Relaxed structures from a DFT study of the Ni vacancy on Ni/Si-terminated δ-Ni2Si(001)

They can include metastable forms and reference structures, such as a clean host or a free molecule. Learned potentials proposed many of the starting structures, and made any amorphous part.

A slab (Ni59Si36), relaxed in r2SCAN with the first 42 atoms held:
95
Lattice="11.0927 0 0 0 9.8632 0 0 0 24" pbc="T T F"
Si 2.773 3.897 6.5
Si 6.471 3.897 6.5
Si 10.168 3.897 6.5
Si 2.773 8.828 6.5
Si 6.471 8.828 6.5
Si 10.168 8.828 6.5
Ni 2.773 1.624 6.881
Ni 6.471 1.624 6.881
Ni 10.168 1.624 6.881
Ni 2.773 6.555 6.881
Ni 6.471 6.555 6.881
Ni 10.168 6.555 6.881
Ni 0.924 3.308 7.722
Ni 4.622 3.308 7.722
Ni 8.319 3.308 7.722
Ni 0.924 8.239 7.722
Ni 4.622 8.239 7.722
Ni 8.319 8.239 7.722
Si 0.924 1.035 8.103
Si 4.622 1.035 8.103
Si 8.319 1.035 8.103
Si 0.924 5.966 8.103
Si 4.622 5.966 8.103
Si 8.319 5.966 8.103
Ni 2.773 4.722 8.745
Ni 6.471 4.722 8.745
Ni 10.168 4.722 8.745
Ni 2.773 9.654 8.745
Ni 6.471 9.654 8.745
Ni 10.168 9.654 8.745
Ni 2.773 2.256 9.362
Ni 6.471 2.256 9.362
Ni 10.168 2.256 9.362
Ni 2.773 7.188 9.362
Ni 6.471 7.188 9.362
Ni 10.168 7.188 9.362
Si 0.924 3.501 10.004
Si 4.622 3.501 10.004
Si 8.319 3.501 10.004
Si 0.924 8.432 10.004
Si 4.622 8.432 10.004
Si 8.319 8.432 10.004
Ni 0.923 0.873 10.423
Ni 4.62 0.878 10.418
Ni 8.327 0.872 10.387
Ni 0.946 5.802 10.377
Ni 4.598 5.782 10.377
Ni 8.317 5.788 10.364
Ni 2.775 4.046 11.241
Ni 6.463 4.066 11.236
Ni 10.177 4.086 11.228
Ni 10.17 9.034 11.236
Ni 2.761 9.066 11.22
Ni 6.475 9.056 11.235
Si 6.46 1.467 11.646
Si 6.472 6.359 11.592
Si 10.166 6.387 11.582
Si 2.775 1.499 11.658
Si 10.188 1.453 11.664
Si 2.764 6.346 11.687
Ni 4.633 7.638 12.18
Ni 8.3 7.66 12.223
Ni 8.334 2.708 12.263
Ni 0.895 7.674 12.312
Ni 0.95 2.705 12.358
Ni 4.596 2.692 12.374
Ni 8.317 0.271 12.815
Ni 0.883 5.233 12.799
Ni 4.673 5.217 12.817
Ni 8.321 5.208 12.804
Ni 4.558 0.223 12.91
Ni 1.033 0.237 12.956
Si 2.74 8.526 13.402
Si 2.78 3.897 13.527
Si 6.521 4.026 13.544
Si 10.137 4.003 13.525
Si 6.444 8.989 13.576
Si 10.23 9.021 13.574
Ni 10.084 6.77 13.84
Ni 6.443 1.756 13.949
Ni 6.541 6.713 13.874
Ni 10.246 1.721 13.978
Ni 2.778 6.374 14.05
Ni 4.59 8.131 14.624
Si 1.33 1.611 14.733
Ni 8.339 3.392 14.703
Ni 0.893 3.75 14.74
Ni 8.339 8.384 14.659
Si 4.322 1.528 14.757
Ni 4.674 3.697 14.751
Si 8.332 0.978 14.995
Si 8.347 5.877 15.018
Si 0.753 6.063 14.957
Ni 2.802 0.058 15.054
Si 4.783 5.947 15.096

A slab (Ni59Si36), relaxed in r2SCAN with the first 42 atoms held:
95
Lattice="11.0927 0 0 0 9.8632 0 0 0 24" pbc="T T F"
Si 2.773 3.897 6.5
Si 6.471 3.897 6.5
Si 10.168 3.897 6.5
Si 2.773 8.828 6.5
Si 6.471 8.828 6.5
Si 10.168 8.828 6.5
Ni 2.773 1.624 6.881
Ni 6.471 1.624 6.881
Ni 10.168 1.624 6.881
Ni 2.773 6.555 6.881
Ni 6.471 6.555 6.881
Ni 10.168 6.555 6.881
Ni 0.924 3.308 7.722
Ni 4.622 3.308 7.722
Ni 8.319 3.308 7.722
Ni 0.924 8.239 7.722
Ni 4.622 8.239 7.722
Ni 8.319 8.239 7.722
Si 0.924 1.035 8.103
Si 4.622 1.035 8.103
Si 8.319 1.035 8.103
Si 0.924 5.966 8.103
Si 4.622 5.966 8.103
Si 8.319 5.966 8.103
Ni 2.773 4.722 8.745
Ni 6.471 4.722 8.745
Ni 10.168 4.722 8.745
Ni 2.773 9.654 8.745
Ni 6.471 9.654 8.745
Ni 10.168 9.654 8.745
Ni 2.773 2.256 9.362
Ni 6.471 2.256 9.362
Ni 10.168 2.256 9.362
Ni 2.773 7.188 9.362
Ni 6.471 7.188 9.362
Ni 10.168 7.188 9.362
Si 0.924 3.501 10.004
Si 4.622 3.501 10.004
Si 8.319 3.501 10.004
Si 0.924 8.432 10.004
Si 4.622 8.432 10.004
Si 8.319 8.432 10.004
Ni 0.924 0.881 10.408
Ni 4.623 0.881 10.408
Ni 8.319 0.869 10.395
Ni 0.932 5.776 10.371
Ni 4.614 5.776 10.37
Ni 8.32 5.794 10.371
Ni 6.463 4.082 11.229
Ni 10.177 4.081 11.229
Ni 6.482 9.032 11.238
Ni 10.157 9.034 11.237
Ni 2.773 9.086 11.239
Ni 2.773 4.036 11.252
Si 2.773 6.324 11.628
Si 6.468 6.376 11.606
Si 10.171 6.375 11.607
Si 2.773 1.483 11.683
Si 6.465 1.453 11.666
Si 10.174 1.455 11.666
Ni 0.938 7.632 12.188
Ni 4.608 7.632 12.188
Ni 8.32 7.638 12.25
Ni 0.948 2.692 12.346
Ni 4.601 2.693 12.343
Ni 8.319 2.697 12.252
Ni 0.907 5.209 12.825
Ni 4.639 5.209 12.824
Ni 8.319 5.192 12.814
Ni 0.913 0.204 12.851
Ni 4.631 0.205 12.851
Ni 8.32 0.27 12.862
Si 6.508 3.967 13.52
Si 10.129 3.967 13.519
Si 2.772 8.852 13.522
Si 2.773 3.951 13.571
Si 6.473 8.936 13.566
Si 10.165 8.932 13.565
Ni 2.773 6.593 13.913
Ni 6.495 6.655 13.899
Ni 10.143 6.652 13.901
Ni 6.357 1.702 14.005
Ni 10.28 1.703 14.005
Si 1.551 1.56 14.507
Si 3.993 1.562 14.506
Ni 0.927 8.16 14.602
Ni 4.618 8.162 14.602
Ni 8.319 3.37 14.694
Ni 8.319 8.305 14.689
Ni 0.856 3.673 14.761
Ni 4.689 3.674 14.761
Si 8.318 1.021 15.005
Si 8.318 5.862 15.013
Si 0.898 5.943 15.058
Si 4.649 5.944 15.057

A slab (Ni59Si36), relaxed in r2SCAN with the first 42 atoms held:
95
Lattice="11.0927 0 0 0 9.8632 0 0 0 24" pbc="T T F"
Si 2.773 3.897 6.5
Si 6.471 3.897 6.5
Si 10.168 3.897 6.5
Si 2.773 8.828 6.5
Si 6.471 8.828 6.5
Si 10.168 8.828 6.5
Ni 2.773 1.624 6.881
Ni 6.471 1.624 6.881
Ni 10.168 1.624 6.881
Ni 2.773 6.555 6.881
Ni 6.471 6.555 6.881
Ni 10.168 6.555 6.881
Ni 0.924 3.308 7.722
Ni 4.622 3.308 7.722
Ni 8.319 3.308 7.722
Ni 0.924 8.239 7.722
Ni 4.622 8.239 7.722
Ni 8.319 8.239 7.722
Si 0.924 1.035 8.103
Si 4.622 1.035 8.103
Si 8.319 1.035 8.103
Si 0.924 5.966 8.103
Si 4.622 5.966 8.103
Si 8.319 5.966 8.103
Ni 2.773 4.722 8.745
Ni 6.471 4.722 8.745
Ni 10.168 4.722 8.745
Ni 2.773 9.654 8.745
Ni 6.471 9.654 8.745
Ni 10.168 9.654 8.745
Ni 2.773 2.256 9.362
Ni 6.471 2.256 9.362
Ni 10.168 2.256 9.362
Ni 2.773 7.188 9.362
Ni 6.471 7.188 9.362
Ni 10.168 7.188 9.362
Si 0.924 3.501 10.004
Si 4.622 3.501 10.004
Si 8.319 3.501 10.004
Si 0.924 8.432 10.004
Si 4.622 8.432 10.004
Si 8.319 8.432 10.004
Ni 0.918 0.877 10.433
Ni 4.625 0.87 10.415
Ni 8.331 0.859 10.398
Ni 0.929 5.793 10.37
Ni 4.62 5.79 10.369
Ni 8.318 5.797 10.371
Ni 2.771 4.077 11.179
Ni 6.469 4.083 11.216
Ni 10.171 4.094 11.225
Ni 6.481 9.014 11.248
Ni 10.16 9.035 11.255
Ni 2.764 9.09 11.261
Si 2.765 6.358 11.621
Si 6.472 6.377 11.634
Si 10.172 6.388 11.607
Si 6.479 1.427 11.662
Si 10.181 1.44 11.688
Si 2.768 1.488 11.672
Ni 8.324 2.682 12.244
Ni 4.601 7.623 12.195
Ni 0.926 7.674 12.226
Ni 0.936 2.748 12.349
Ni 4.612 2.681 12.296
Ni 8.321 7.619 12.258
Ni 0.886 5.2 12.818
Ni 4.655 5.197 12.803
Ni 8.322 5.179 12.799
Ni 4.618 0.177 12.885
Ni 8.3 0.242 12.881
Ni 1.023 0.35 13.038
Si 2.808 3.908 13.386
Si 6.524 3.949 13.499
Si 10.193 3.99 13.552
Si 2.766 8.802 13.562
Si 6.453 8.841 13.578
Si 10.213 8.982 13.6
Ni 2.718 6.531 13.914
Ni 10.154 6.616 13.918
Ni 6.353 1.697 13.982
Ni 10.269 1.745 13.993
Ni 6.448 6.535 13.982
Si 3.881 1.558 14.457
Ni 4.593 8.04 14.619
Ni 0.916 8.119 14.642
Si 1.377 2.243 14.664
Ni 8.347 3.392 14.677
Ni 4.712 3.589 14.719
Ni 8.331 8.244 14.667
Si 8.317 1.066 14.99
Si 8.341 5.826 15.011
Si 4.473 5.809 15.119
Si 0.855 5.881 15.072
Ni 2.424 4.356 15.457

A slab (Ni59Si36), relaxed in r2SCAN with the first 42 atoms held:
95
Lattice="11.0927 0 0 0 9.8632 0 0 0 24" pbc="T T F"
Si 2.773 3.897 6.5
Si 6.471 3.897 6.5
Si 10.168 3.897 6.5
Si 2.773 8.828 6.5
Si 6.471 8.828 6.5
Si 10.168 8.828 6.5
Ni 2.773 1.624 6.881
Ni 6.471 1.624 6.881
Ni 10.168 1.624 6.881
Ni 2.773 6.555 6.881
Ni 6.471 6.555 6.881
Ni 10.168 6.555 6.881
Ni 0.924 3.308 7.722
Ni 4.622 3.308 7.722
Ni 8.319 3.308 7.722
Ni 0.924 8.239 7.722
Ni 4.622 8.239 7.722
Ni 8.319 8.239 7.722
Si 0.924 1.035 8.103
Si 4.622 1.035 8.103
Si 8.319 1.035 8.103
Si 0.924 5.966 8.103
Si 4.622 5.966 8.103
Si 8.319 5.966 8.103
Ni 2.773 4.722 8.745
Ni 6.471 4.722 8.745
Ni 10.168 4.722 8.745
Ni 2.773 9.654 8.745
Ni 6.471 9.654 8.745
Ni 10.168 9.654 8.745
Ni 2.773 2.256 9.362
Ni 6.471 2.256 9.362
Ni 10.168 2.256 9.362
Ni 2.773 7.188 9.362
Ni 6.471 7.188 9.362
Ni 10.168 7.188 9.362
Si 0.924 3.501 10.004
Si 4.622 3.501 10.004
Si 8.319 3.501 10.004
Si 0.924 8.432 10.004
Si 4.622 8.432 10.004
Si 8.319 8.432 10.004
Ni 0.929 0.878 10.351
Ni 4.603 0.887 10.408
Ni 8.336 0.877 10.39
Ni 0.929 5.762 10.397
Ni 4.613 5.775 10.368
Ni 8.329 5.787 10.378
Ni 6.478 4.09 11.219
Ni 6.471 9.036 11.228
Ni 10.157 9.047 11.225
Ni 2.766 9.106 11.222
Ni 2.73 3.992 11.3
Ni 10.217 4.031 11.27
Si 6.463 1.461 11.624
Si 10.223 1.519 11.633
Si 2.761 6.311 11.627
Si 6.475 6.377 11.614
Si 10.179 6.357 11.626
Si 2.727 1.532 11.686
Ni 0.933 7.637 12.222
Ni 4.595 7.632 12.178
Ni 8.321 7.631 12.237
Ni 4.623 2.702 12.317
Ni 8.32 2.697 12.255
Ni 0.883 0.25 12.704
Ni 8.235 0.25 12.824
Ni 4.651 5.215 12.789
Ni 8.385 5.183 12.828
Ni 4.627 0.225 12.856
Ni 1.069 2.724 12.886
Ni 0.856 5.215 12.956
Si 6.535 4.021 13.513
Si 2.776 8.913 13.488
Si 6.451 8.872 13.538
Si 10.106 8.983 13.537
Si 10.204 3.904 13.598
Si 2.79 4.143 13.642
Ni 10.128 1.628 13.937
Ni 6.4 1.766 13.946
Ni 6.49 6.599 13.926
Ni 2.737 6.662 13.901
Ni 10.148 6.735 13.926
Si 4.205 1.5 14.598
Ni 4.604 8.171 14.598
Ni 0.915 8.455 14.614
Ni 8.344 3.367 14.695
Ni 8.279 8.299 14.689
Si 1.067 0.987 14.812
Ni 4.719 3.687 14.751
Si 8.247 0.956 15.018
Si 4.583 5.946 15.037
Si 8.352 5.854 15.025
Si 0.895 6.194 15.062
Ni 2.467 2.595 15.231

A slab (Ni59Si36), relaxed in r2SCAN with the first 42 atoms held:
95
Lattice="11.0927 0 0 0 9.8632 0 0 0 24" pbc="T T F"
Si 2.773 3.897 6.5
Si 6.471 3.897 6.5
Si 10.168 3.897 6.5
Si 2.773 8.828 6.5
Si 6.471 8.828 6.5
Si 10.168 8.828 6.5
Ni 2.773 1.624 6.881
Ni 6.471 1.624 6.881
Ni 10.168 1.624 6.881
Ni 2.773 6.555 6.881
Ni 6.471 6.555 6.881
Ni 10.168 6.555 6.881
Ni 0.924 3.308 7.722
Ni 4.622 3.308 7.722
Ni 8.319 3.308 7.722
Ni 0.924 8.239 7.722
Ni 4.622 8.239 7.722
Ni 8.319 8.239 7.722
Si 0.924 1.035 8.103
Si 4.622 1.035 8.103
Si 8.319 1.035 8.103
Si 0.924 5.966 8.103
Si 4.622 5.966 8.103
Si 8.319 5.966 8.103
Ni 2.773 4.722 8.745
Ni 6.471 4.722 8.745
Ni 10.168 4.722 8.745
Ni 2.773 9.654 8.745
Ni 6.471 9.654 8.745
Ni 10.168 9.654 8.745
Ni 2.773 2.256 9.362
Ni 6.471 2.256 9.362
Ni 10.168 2.256 9.362
Ni 2.773 7.188 9.362
Ni 6.471 7.188 9.362
Ni 10.168 7.188 9.362
Si 0.924 3.501 10.004
Si 4.622 3.501 10.004
Si 8.319 3.501 10.004
Si 0.924 8.432 10.004
Si 4.622 8.432 10.004
Si 8.319 8.432 10.004
Ni 0.924 0.877 10.373
Ni 4.615 0.865 10.38
Ni 8.326 0.865 10.38
Ni 0.924 5.787 10.405
Ni 4.614 5.789 10.382
Ni 8.327 5.789 10.382
Ni 2.76 4.087 11.239
Ni 10.181 4.087 11.239
Ni 2.772 9.038 11.235
Ni 6.471 9.028 11.234
Ni 10.169 9.038 11.235
Ni 6.471 4.09 11.252
Si 2.758 1.476 11.623
Si 6.47 1.454 11.612
Si 10.182 1.476 11.623
Si 2.767 6.379 11.64
Si 6.47 6.374 11.613
Si 10.174 6.379 11.64
Ni 4.621 2.703 12.249
Ni 8.32 2.703 12.249
Ni 4.624 7.634 12.245
Ni 8.317 7.634 12.245
Ni 0.924 7.644 12.27
Ni 0.924 2.765 12.394
Ni 0.924 0.279 12.788
Ni 4.648 0.255 12.819
Ni 8.292 0.255 12.819
Ni 4.601 5.177 12.827
Ni 8.34 5.178 12.827
Ni 0.924 5.207 12.961
Si 2.721 3.961 13.566
Si 6.47 4.044 13.6
Si 10.219 3.961 13.566
Si 6.47 8.93 13.555
Si 2.794 8.962 13.551
Si 10.147 8.961 13.551
Ni 2.777 1.7 13.92
Ni 10.163 1.7 13.919
Ni 6.47 1.756 13.914
Ni 6.47 6.646 13.907
Ni 2.808 6.687 13.941
Ni 10.132 6.687 13.94
Ni 4.588 3.376 14.672
Ni 8.352 3.376 14.672
Ni 4.64 8.313 14.685
Ni 8.3 8.313 14.685
Ni 0.924 8.412 14.667
Si 0.923 0.909 14.97
Si 4.622 0.944 15.012
Si 8.319 0.944 15.012
Si 4.646 5.851 15.021
Si 8.294 5.851 15.021
Si 0.924 6.178 15.021

A slab (Ni59Si36), relaxed in r2SCAN with the first 42 atoms held:
95
Lattice="11.0927 0 0 0 9.8632 0 0 0 24" pbc="T T F"
Si 2.773 3.897 6.5
Si 6.471 3.897 6.5
Si 10.168 3.897 6.5
Si 2.773 8.828 6.5
Si 6.471 8.828 6.5
Si 10.168 8.828 6.5
Ni 2.773 1.624 6.881
Ni 6.471 1.624 6.881
Ni 10.168 1.624 6.881
Ni 2.773 6.555 6.881
Ni 6.471 6.555 6.881
Ni 10.168 6.555 6.881
Ni 0.924 3.308 7.722
Ni 4.622 3.308 7.722
Ni 8.319 3.308 7.722
Ni 0.924 8.239 7.722
Ni 4.622 8.239 7.722
Ni 8.319 8.239 7.722
Si 0.924 1.035 8.103
Si 4.622 1.035 8.103
Si 8.319 1.035 8.103
Si 0.924 5.966 8.103
Si 4.622 5.966 8.103
Si 8.319 5.966 8.103
Ni 2.773 4.722 8.745
Ni 6.471 4.722 8.745
Ni 10.168 4.722 8.745
Ni 2.773 9.654 8.745
Ni 6.471 9.654 8.745
Ni 10.168 9.654 8.745
Ni 2.773 2.256 9.362
Ni 6.471 2.256 9.362
Ni 10.168 2.256 9.362
Ni 2.773 7.188 9.362
Ni 6.471 7.188 9.362
Ni 10.168 7.188 9.362
Si 0.924 3.501 10.004
Si 4.622 3.501 10.004
Si 8.319 3.501 10.004
Si 0.924 8.432 10.004
Si 4.622 8.432 10.004
Si 8.319 8.432 10.004
Ni 0.936 0.886 10.374
Ni 4.61 0.886 10.374
Ni 8.319 0.867 10.373
Ni 0.924 5.783 10.417
Ni 4.622 5.782 10.417
Ni 8.32 5.79 10.386
Ni 2.773 4.103 11.226
Ni 6.459 4.084 11.242
Ni 10.18 4.084 11.241
Ni 2.773 9.045 11.227
Ni 6.479 9.039 11.216
Ni 10.16 9.039 11.217
Si 2.773 1.486 11.647
Si 6.468 1.471 11.605
Si 10.171 1.471 11.605
Si 2.773 6.396 11.643
Si 6.46 6.358 11.657
Si 10.179 6.357 11.657
Ni 8.319 2.708 12.238
Ni 8.32 7.621 12.246
Ni 0.898 7.653 12.248
Ni 4.648 7.653 12.248
Ni 0.913 2.76 12.361
Ni 4.632 2.76 12.362
Ni 0.855 0.288 12.777
Ni 4.691 0.287 12.777
Ni 8.32 0.252 12.81
Ni 8.319 5.178 12.814
Ni 1.019 5.207 13.015
Ni 4.528 5.206 13.015
Si 2.773 3.716 13.464
Si 6.507 8.907 13.514
Si 10.132 8.907 13.515
Si 2.773 9.086 13.536
Si 6.412 4.032 13.585
Si 10.226 4.034 13.584
Ni 6.496 1.765 13.894
Ni 10.143 1.767 13.893
Ni 2.773 6.922 13.884
Ni 2.771 1.567 13.969
Ni 6.461 6.625 13.972
Ni 10.178 6.624 13.973
Ni 8.319 3.406 14.651
Ni 8.319 8.297 14.684
Ni 0.881 8.443 14.658
Ni 4.665 8.444 14.658
Si 0.856 0.923 14.976
Si 4.687 0.926 14.975
Si 8.321 0.973 14.995
Si 8.319 5.828 15.021
Si 0.978 6.225 15.112
Si 4.568 6.225 15.111
Ni 2.773 4.923 15.258

A slab (Ni59Si36), relaxed in r2SCAN with the first 42 atoms held:
95
Lattice="11.0927 0 0 0 9.8632 0 0 0 24" pbc="T T F"
Si 2.773 3.897 6.5
Si 6.471 3.897 6.5
Si 10.168 3.897 6.5
Si 2.773 8.828 6.5
Si 6.471 8.828 6.5
Si 10.168 8.828 6.5
Ni 2.773 1.624 6.881
Ni 6.471 1.624 6.881
Ni 10.168 1.624 6.881
Ni 2.773 6.555 6.881
Ni 6.471 6.555 6.881
Ni 10.168 6.555 6.881
Ni 0.924 3.308 7.722
Ni 4.622 3.308 7.722
Ni 8.319 3.308 7.722
Ni 0.924 8.239 7.722
Ni 4.622 8.239 7.722
Ni 8.319 8.239 7.722
Si 0.924 1.035 8.103
Si 4.622 1.035 8.103
Si 8.319 1.035 8.103
Si 0.924 5.966 8.103
Si 4.622 5.966 8.103
Si 8.319 5.966 8.103
Ni 2.773 4.722 8.745
Ni 6.471 4.722 8.745
Ni 10.168 4.722 8.745
Ni 2.773 9.654 8.745
Ni 6.471 9.654 8.745
Ni 10.168 9.654 8.745
Ni 2.773 2.256 9.362
Ni 6.471 2.256 9.362
Ni 10.168 2.256 9.362
Ni 2.773 7.188 9.362
Ni 6.471 7.188 9.362
Ni 10.168 7.188 9.362
Si 0.924 3.501 10.004
Si 4.622 3.501 10.004
Si 8.319 3.501 10.004
Si 0.924 8.432 10.004
Si 4.622 8.432 10.004
Si 8.319 8.432 10.004
Ni 0.958 0.878 10.393
Ni 4.592 0.891 10.382
Ni 8.312 0.862 10.371
Ni 0.921 5.776 10.42
Ni 4.618 5.772 10.417
Ni 8.324 5.795 10.379
Ni 2.783 4.089 11.238
Ni 6.464 4.09 11.228
Ni 10.159 4.08 11.244
Ni 6.491 9.023 11.197
Ni 10.151 9.048 11.2
Ni 2.769 9.044 11.295
Si 6.483 1.443 11.613
Si 10.161 1.48 11.557
Si 2.773 6.402 11.635
Si 6.458 6.353 11.643
Si 2.756 1.462 11.748
Si 10.179 6.342 11.662
Ni 8.285 2.705 12.243
Ni 4.673 7.629 12.231
Ni 8.324 7.621 12.245
Ni 0.867 7.657 12.245
Ni 4.666 2.731 12.328
Ni 0.912 2.777 12.301
Ni 4.738 0.243 12.735
Ni 0.728 0.292 12.821
Ni 8.347 0.266 12.846
Ni 8.275 5.187 12.795
Ni 1.119 5.207 13.018
Ni 4.482 5.163 13.031
Si 2.774 3.527 13.462
Si 10.107 8.775 13.463
Si 6.543 8.892 13.493
Si 6.393 3.997 13.566
Si 10.225 4.179 13.591
Si 2.749 9.299 13.646
Ni 10.174 1.952 13.784
Ni 2.766 7.065 13.836
Ni 6.454 1.715 13.955
Ni 10.211 6.546 14
Ni 6.454 6.62 13.959
Ni 1.986 1.591 14.378
Si 4.228 1.548 14.494
Ni 8.301 3.436 14.631
Ni 4.675 8.481 14.608
Ni 8.328 8.253 14.702
Ni 0.853 8.448 14.689
Si 8.464 1.051 15.001
Si 8.302 5.817 15.02
Ni 2.812 4.932 15.121
Si 1.048 6.241 15.105
Si 4.54 6.294 15.053
Si 0.04 0.598 15.264

A slab (Ni59Si36), relaxed in r2SCAN with the first 42 atoms held:
95
Lattice="11.0927 0 0 0 9.8632 0 0 0 24" pbc="T T F"
Si 2.773 3.897 6.5
Si 6.471 3.897 6.5
Si 10.168 3.897 6.5
Si 2.773 8.828 6.5
Si 6.471 8.828 6.5
Si 10.168 8.828 6.5
Ni 2.773 1.624 6.881
Ni 6.471 1.624 6.881
Ni 10.168 1.624 6.881
Ni 2.773 6.555 6.881
Ni 6.471 6.555 6.881
Ni 10.168 6.555 6.881
Ni 0.924 3.308 7.722
Ni 4.622 3.308 7.722
Ni 8.319 3.308 7.722
Ni 0.924 8.239 7.722
Ni 4.622 8.239 7.722
Ni 8.319 8.239 7.722
Si 0.924 1.035 8.103
Si 4.622 1.035 8.103
Si 8.319 1.035 8.103
Si 0.924 5.966 8.103
Si 4.622 5.966 8.103
Si 8.319 5.966 8.103
Ni 2.773 4.722 8.745
Ni 6.471 4.722 8.745
Ni 10.168 4.722 8.745
Ni 2.773 9.654 8.745
Ni 6.471 9.654 8.745
Ni 10.168 9.654 8.745
Ni 2.773 2.256 9.362
Ni 6.471 2.256 9.362
Ni 10.168 2.256 9.362
Ni 2.773 7.188 9.362
Ni 6.471 7.188 9.362
Ni 10.168 7.188 9.362
Si 0.924 3.501 10.004
Si 4.622 3.501 10.004
Si 8.319 3.501 10.004
Si 0.924 8.432 10.004
Si 4.622 8.432 10.004
Si 8.319 8.432 10.004
Ni 0.927 0.878 10.377
Ni 4.62 0.876 10.406
Ni 8.313 0.864 10.393
Ni 0.924 5.799 10.382
Ni 4.629 5.778 10.398
Ni 8.324 5.795 10.378
Ni 2.764 4.116 11.193
Ni 6.469 4.08 11.235
Ni 10.173 4.098 11.229
Ni 2.781 9.034 11.25
Ni 10.164 9.011 11.244
Ni 6.478 9.05 11.242
Si 10.163 1.443 11.626
Si 2.784 6.398 11.613
Si 6.476 6.36 11.63
Si 10.18 6.396 11.637
Si 2.771 1.447 11.651
Si 6.46 1.467 11.66
Ni 4.654 7.639 12.227
Ni 0.905 2.734 12.304
Ni 4.59 2.732 12.328
Ni 8.32 2.699 12.257
Ni 0.931 7.645 12.254
Ni 8.315 7.626 12.264
Ni 0.91 0.255 12.785
Ni 8.401 5.189 12.806
Ni 4.687 0.276 12.875
Ni 8.305 0.251 12.862
Ni 0.933 5.219 12.86
Ni 4.576 5.159 12.916
Si 2.635 3.817 13.405
Si 6.518 4.098 13.544
Si 10.266 3.973 13.571
Si 6.48 8.93 13.574
Si 10.17 8.904 13.567
Si 2.822 9.027 13.604
Ni 10.188 1.708 13.918
Ni 6.508 6.588 13.937
Ni 2.811 6.75 13.881
Ni 2.799 1.62 13.962
Ni 6.411 1.868 13.975
Ni 10.247 6.59 13.999
Ni 4.669 8.238 14.643
Ni 8.383 3.431 14.67
Ni 0.945 8.295 14.661
Ni 8.333 8.252 14.677
Si 4.526 2.96 14.776
Si 0.911 0.789 14.991
Si 8.304 1.056 14.992
Si 8.36 5.836 15.023
Si 1.094 5.969 15.084
Si 4.667 6.05 15.084
Ni 3.046 4.629 15.39

A slab (Ni59Si36), relaxed in r2SCAN with the first 42 atoms held:
95
Lattice="11.0927 0 0 0 9.8632 0 0 0 24" pbc="T T F"
Si 2.773 3.897 6.5
Si 6.471 3.897 6.5
Si 10.168 3.897 6.5
Si 2.773 8.828 6.5
Si 6.471 8.828 6.5
Si 10.168 8.828 6.5
Ni 2.773 1.624 6.881
Ni 6.471 1.624 6.881
Ni 10.168 1.624 6.881
Ni 2.773 6.555 6.881
Ni 6.471 6.555 6.881
Ni 10.168 6.555 6.881
Ni 0.924 3.308 7.722
Ni 4.622 3.308 7.722
Ni 8.319 3.308 7.722
Ni 0.924 8.239 7.722
Ni 4.622 8.239 7.722
Ni 8.319 8.239 7.722
Si 0.924 1.035 8.103
Si 4.622 1.035 8.103
Si 8.319 1.035 8.103
Si 0.924 5.966 8.103
Si 4.622 5.966 8.103
Si 8.319 5.966 8.103
Ni 2.773 4.722 8.745
Ni 6.471 4.722 8.745
Ni 10.168 4.722 8.745
Ni 2.773 9.654 8.745
Ni 6.471 9.654 8.745
Ni 10.168 9.654 8.745
Ni 2.773 2.256 9.362
Ni 6.471 2.256 9.362
Ni 10.168 2.256 9.362
Ni 2.773 7.188 9.362
Ni 6.471 7.188 9.362
Ni 10.168 7.188 9.362
Si 0.924 3.501 10.004
Si 4.622 3.501 10.004
Si 8.319 3.501 10.004
Si 0.924 8.432 10.004
Si 4.622 8.432 10.004
Si 8.319 8.432 10.004
Ni 0.937 0.886 10.374
Ni 4.61 0.886 10.374
Ni 8.319 0.867 10.372
Ni 0.924 5.783 10.417
Ni 4.622 5.783 10.417
Ni 8.32 5.79 10.386
Ni 2.773 4.102 11.227
Ni 6.459 4.085 11.241
Ni 10.18 4.085 11.241
Ni 2.773 9.046 11.226
Ni 6.479 9.039 11.217
Ni 10.161 9.039 11.217
Si 2.773 1.486 11.648
Si 6.468 1.472 11.604
Si 10.171 1.472 11.604
Si 2.773 6.396 11.643
Si 6.46 6.359 11.657
Si 10.179 6.358 11.657
Ni 8.32 2.709 12.238
Ni 8.32 7.622 12.246
Ni 0.898 7.653 12.247
Ni 4.648 7.653 12.248
Ni 0.913 2.76 12.361
Ni 4.633 2.76 12.361
Ni 0.856 0.288 12.777
Ni 4.691 0.288 12.777
Ni 8.32 0.253 12.809
Ni 8.319 5.179 12.814
Ni 1.02 5.207 13.016
Ni 4.527 5.207 13.016
Si 2.773 3.715 13.466
Si 6.508 8.909 13.515
Si 10.132 8.909 13.515
Si 2.773 9.086 13.533
Si 6.412 4.035 13.584
Si 10.227 4.035 13.584
Ni 6.499 1.768 13.892
Ni 10.141 1.768 13.892
Ni 2.773 6.923 13.885
Ni 2.773 1.566 13.972
Ni 6.461 6.627 13.973
Ni 10.179 6.626 13.973
Ni 8.32 3.408 14.65
Ni 8.32 8.298 14.684
Ni 0.882 8.446 14.657
Ni 4.664 8.446 14.658
Si 0.854 0.928 14.974
Si 4.693 0.928 14.975
Si 8.32 0.97 14.997
Si 8.319 5.83 15.021
Si 0.979 6.227 15.112
Si 4.568 6.226 15.112
Ni 2.773 4.925 15.258
